Relaxed structures: R-3m SmSI(0001) on I-42d CuInS2(110)

7 cells of SmSI(0001) on 3 of CuInS2(110), with [10-10] along [1-10]; the film is strained by +4.4% and −1.5% in the plane and −0.9% along its normal. The learned potential PET-MAD placed the film on the substrate, for up to three pairs of terminations. DFT then relaxed up to 6 Å on each side of the interface, with the rest of the substrate held and the rest of the film rigid, and the same atoms of each slab alone.

The interface (36 Cu, 28 I, 36 In, 100 S and 28 Sm atoms), relaxed in r2SCAN+rVV10:
228
Lattice="4.4591 6.3681 0 -15.8712 6.3681 0 0 0 56" pbc="T T F"
S -5.731 3.769 6.708
S 1.046 3.769 6.708
S -8.048 10.137 6.708
S -1.075 0.843 6.832
S -10.17 7.211 6.832
S -3.393 7.211 6.832
In -12.204 5.997 7.441
In -5.427 5.997 7.441
In 1.35 5.997 7.441
Cu -0.854 2.984 7.508
Cu -9.948 9.352 7.508
Cu -3.172 9.352 7.508
Cu -4.719 3.312 8.69
Cu 2.058 3.312 8.69
Cu -7.037 9.68 8.69
S -9.212 3.916 8.777
S -2.435 3.916 8.777
S -11.529 10.284 8.777
In -15.804 6.399 8.857
In -9.027 6.399 8.857
In -2.251 6.399 8.857
S -13.542 7.344 8.997
S -6.765 7.344 8.997
S 0.012 7.344 8.997
S -5.639 4.064 10.683
S 1.138 4.064 10.683
S -7.957 10.432 10.683
In -1.183 3.179 10.792
Cu -12.465 6.367 10.792
Cu -5.688 6.367 10.792
Cu 1.089 6.367 10.792
In -10.278 9.547 10.792
In -3.501 9.547 10.792
S -1.186 0.704 10.917
S -10.28 7.072 10.917
S -3.504 7.072 10.917
S -13.684 7.072 12.629
S -6.908 7.072 12.629
S -0.131 7.072 12.629
Cu 0 0 12.742
In -4.547 3.184 12.742
In 2.229 3.184 12.742
Cu -9.095 6.368 12.742
Cu -2.318 6.368 12.742
In -6.865 9.552 12.742
S -9.008 4.072 12.855
S -2.231 4.072 12.855
S -11.325 10.441 12.855
S -1.072 0.888 14.572
S -10.167 7.256 14.572
S -3.39 7.256 14.572
Cu -7.936 3.184 14.685
Cu -1.159 3.184 14.685
In -12.483 6.368 14.685
In -5.706 6.368 14.685
In 1.071 6.368 14.685
Cu -10.253 9.552 14.685
S -5.749 3.888 14.798
S 1.028 3.888 14.798
S -8.066 10.256 14.798
S -9.137 3.888 16.516
S -2.36 3.888 16.516
S -11.455 10.256 16.516
In 0 0 16.629
Cu -4.547 3.184 16.629
Cu 2.229 3.184 16.629
In -9.095 6.368 16.629
In -2.318 6.368 16.629
Cu -6.865 9.552 16.629
S -13.555 7.256 16.742
S -6.778 7.256 16.742
S -0.001 7.256 16.742
S -5.619 4.072 18.459
S 1.157 4.072 18.459
S -7.937 10.441 18.459
In -7.936 3.184 18.572
In -1.159 3.184 18.572
Cu -12.483 6.368 18.572
Cu -5.706 6.368 18.572
Cu 1.071 6.368 18.572
In -10.253 9.552 18.572
S -1.202 0.704 18.685
S -10.296 7.072 18.685
S -3.519 7.072 18.685
S -13.684 7.072 20.403
S -6.908 7.072 20.403
S -0.131 7.072 20.403
Cu 0 0 20.516
In -4.547 3.184 20.516
In 2.229 3.184 20.516
Cu -9.095 6.368 20.516
Cu -2.318 6.368 20.516
In -6.865 9.552 20.516
S -9.008 4.072 20.629
S -2.231 4.072 20.629
S -11.325 10.441 20.629
S -1.072 0.888 22.346
S -10.167 7.256 22.346
S -3.39 7.256 22.346
Cu -7.936 3.184 22.459
Cu -1.159 3.184 22.459
In -12.483 6.368 22.459
In -5.706 6.368 22.459
In 1.071 6.368 22.459
Cu -10.253 9.552 22.459
S -5.749 3.888 22.572
S 1.028 3.888 22.572
S -8.066 10.256 22.572
S -9.139 3.878 24.279
S -2.346 3.88 24.284
S -11.447 10.248 24.282
Cu -4.535 3.186 24.408
Cu 2.233 3.193 24.413
In -9.105 6.355 24.398
In -2.326 6.358 24.398
Cu -6.874 9.563 24.426
In -11.417 12.724 24.397
S -13.564 7.26 24.52
S -6.794 7.258 24.516
S -0.008 7.252 24.523
S -5.612 4.126 26.213
S 1.2 4.142 26.24
S -7.937 10.505 26.24
In -7.895 3.194 26.331
In -1.081 3.215 26.332
In -10.22 9.556 26.342
S -1.258 0.732 26.421
S -10.362 7.077 26.424
S -3.607 7.083 26.406
Cu -5.842 6.432 26.471
Cu -12.601 6.45 26.481
Cu 0.964 6.455 26.498
Cu -8.803 6.175 27.727
Cu -2.073 6.168 27.718
Cu -11.106 12.574 27.721
In -4.279 2.799 27.798
In -6.641 9.241 27.92
In -13.432 9.295 28.002
S -8.998 4.038 28.365
S -2.238 4.032 28.354
S -6.869 6.933 28.418
S -0.137 6.902 28.427
S -13.63 6.967 28.424
S -11.303 10.435 28.378
I 1.069 3.955 31.245
I -7.046 4.851 31.435
I -2.947 6.729 31.363
I -10.955 7.62 31.372
I -6.884 9.523 31.358
I -3.194 2.169 31.462
I -10.753 12.185 31.481
Sm -5.912 2.45 33.367
Sm -1.743 4.287 33.363
Sm -9.781 5.215 33.361
Sm 2.478 6.111 33.37
Sm -5.605 6.987 33.361
Sm -13.679 7.902 33.358
Sm -9.543 9.748 33.367
S -0.466 1.932 34.074
S -4.378 4.625 34.093
S -12.443 5.534 34.083
S -0.198 6.424 34.066
S -8.261 7.378 34.072
S -4.122 9.176 34.074
S -12.197 10.081 34.089
S -1.774 4.203 36.148
S -9.85 5.113 36.148
S 2.404 6.023 36.148
S -5.671 6.933 36.148
S -13.748 7.842 36.148
S -1.493 8.752 36.148
S -9.569 9.662 36.148
Sm -0.539 1.818 36.877
Sm -4.437 4.547 36.877
Sm -12.512 5.457 36.877
Sm -0.258 6.366 36.877
Sm -8.334 7.276 36.877
Sm -4.156 9.095 36.877
Sm -12.232 10.005 36.877
I -3.251 2.094 38.862
I 0.928 3.913 38.862
I -7.148 4.823 38.862
I -2.97 6.642 38.862
I -11.046 7.552 38.862
I -6.868 9.372 38.862
I -10.765 12.101 38.862
I -5.897 2.457 42.187
I -1.719 4.277 42.187
I -9.795 5.186 42.187
I 2.459 6.096 42.187
I -5.617 7.006 42.187
I -13.693 7.916 42.187
I -9.514 9.735 42.187
Sm -0.536 1.824 44.17
Sm -4.434 4.553 44.17
Sm -12.509 5.463 44.17
Sm -0.255 6.372 44.17
Sm -8.331 7.282 44.17
Sm -4.153 9.102 44.17
Sm -12.229 10.011 44.17
S -3.199 2.169 44.9
S 0.979 3.988 44.9
S -7.096 4.898 44.9
S -2.918 6.717 44.9
S -10.994 7.627 44.9
S -6.816 9.447 44.9
S -10.713 12.176 44.9
S -0.595 1.741 46.908
S -4.492 4.47 46.908
S -12.568 5.38 46.908
S -0.314 6.289 46.908
S -8.39 7.199 46.908
S -4.211 9.018 46.908
S -12.287 9.928 46.908
Sm -3.258 2.086 47.597
Sm 0.921 3.905 47.597
Sm -7.155 4.815 47.597
Sm -2.977 6.634 47.597
Sm -11.053 7.544 47.597
Sm -6.875 9.363 47.597
Sm -10.772 12.093 47.597
I -1.793 4.179 49.516
I -9.869 5.089 49.516
I 2.386 5.999 49.516
I -5.69 6.909 49.516
I -13.766 7.818 49.516
I -1.512 8.728 49.516
I -9.588 9.638 49.516

The strained slab of R-3m SmSI(0001) alone (28 I, 28 S and 28 Sm atoms), relaxed in r2SCAN+rVV10:
84
Lattice="4.4591 6.3681 0 -15.8712 6.3681 0 0 0 32" pbc="T T F"
I -3.202 2.17 6.861
I 0.976 3.99 6.861
I -7.1 4.899 6.861
I -2.921 6.719 6.861
I -10.997 7.628 6.861
I -6.819 9.448 6.861
I -10.716 12.177 6.861
Sm -5.904 2.459 8.837
Sm -1.725 4.279 8.837
Sm -9.801 5.189 8.837
Sm 2.453 6.098 8.837
Sm -5.623 7.008 8.837
Sm -13.699 7.918 8.837
Sm -9.52 9.737 8.837
S -0.487 1.899 9.559
S -4.385 4.629 9.559
S -12.461 5.538 9.559
S -0.206 6.448 9.559
S -8.282 7.358 9.559
S -4.104 9.177 9.559
S -12.18 10.087 9.559
S -1.781 4.199 11.626
S -9.857 5.109 11.626
S 2.397 6.019 11.626
S -5.679 6.929 11.626
S -13.755 7.838 11.626
S -1.5 8.748 11.626
S -9.576 9.658 11.626
Sm -0.546 1.814 12.355
Sm -4.444 4.543 12.355
Sm -12.52 5.453 12.355
Sm -0.265 6.362 12.355
Sm -8.341 7.272 12.355
Sm -4.163 9.092 12.355
Sm -12.239 10.001 12.355
I -3.258 2.09 14.34
I 0.92 3.909 14.34
I -7.156 4.819 14.34
I -2.977 6.639 14.34
I -11.053 7.548 14.34
I -6.875 9.368 14.34
I -10.773 12.097 14.34
I -5.904 2.454 17.665
I -1.726 4.273 17.665
I -9.802 5.183 17.665
I 2.452 6.093 17.665
I -5.624 7.002 17.665
I -13.7 7.912 17.665
I -9.521 9.731 17.665
Sm -0.543 1.82 19.648
Sm -4.441 4.549 19.648
Sm -12.517 5.459 19.648
Sm -0.262 6.369 19.648
Sm -8.338 7.278 19.648
Sm -4.16 9.098 19.648
Sm -12.236 10.008 19.648
S -3.206 2.165 20.378
S 0.972 3.984 20.378
S -7.104 4.894 20.378
S -2.925 6.713 20.378
S -11.001 7.623 20.378
S -6.823 9.443 20.378
S -10.72 12.172 20.378
S -0.602 1.737 22.386
S -4.499 4.466 22.386
S -12.575 5.376 22.386
S -0.321 6.285 22.386
S -8.397 7.195 22.386
S -4.219 9.015 22.386
S -12.295 9.924 22.386
Sm -3.265 2.082 23.075
Sm 0.913 3.901 23.075
Sm -7.163 4.811 23.075
Sm -2.984 6.63 23.075
Sm -11.06 7.54 23.075
Sm -6.882 9.36 23.075
Sm -10.78 12.089 23.075
I -1.8 4.176 24.993
I -9.876 5.085 24.993
I 2.378 5.995 24.993
I -5.698 6.905 24.993
I -13.774 7.815 24.993
I -1.519 8.724 24.993
I -9.595 9.634 24.993
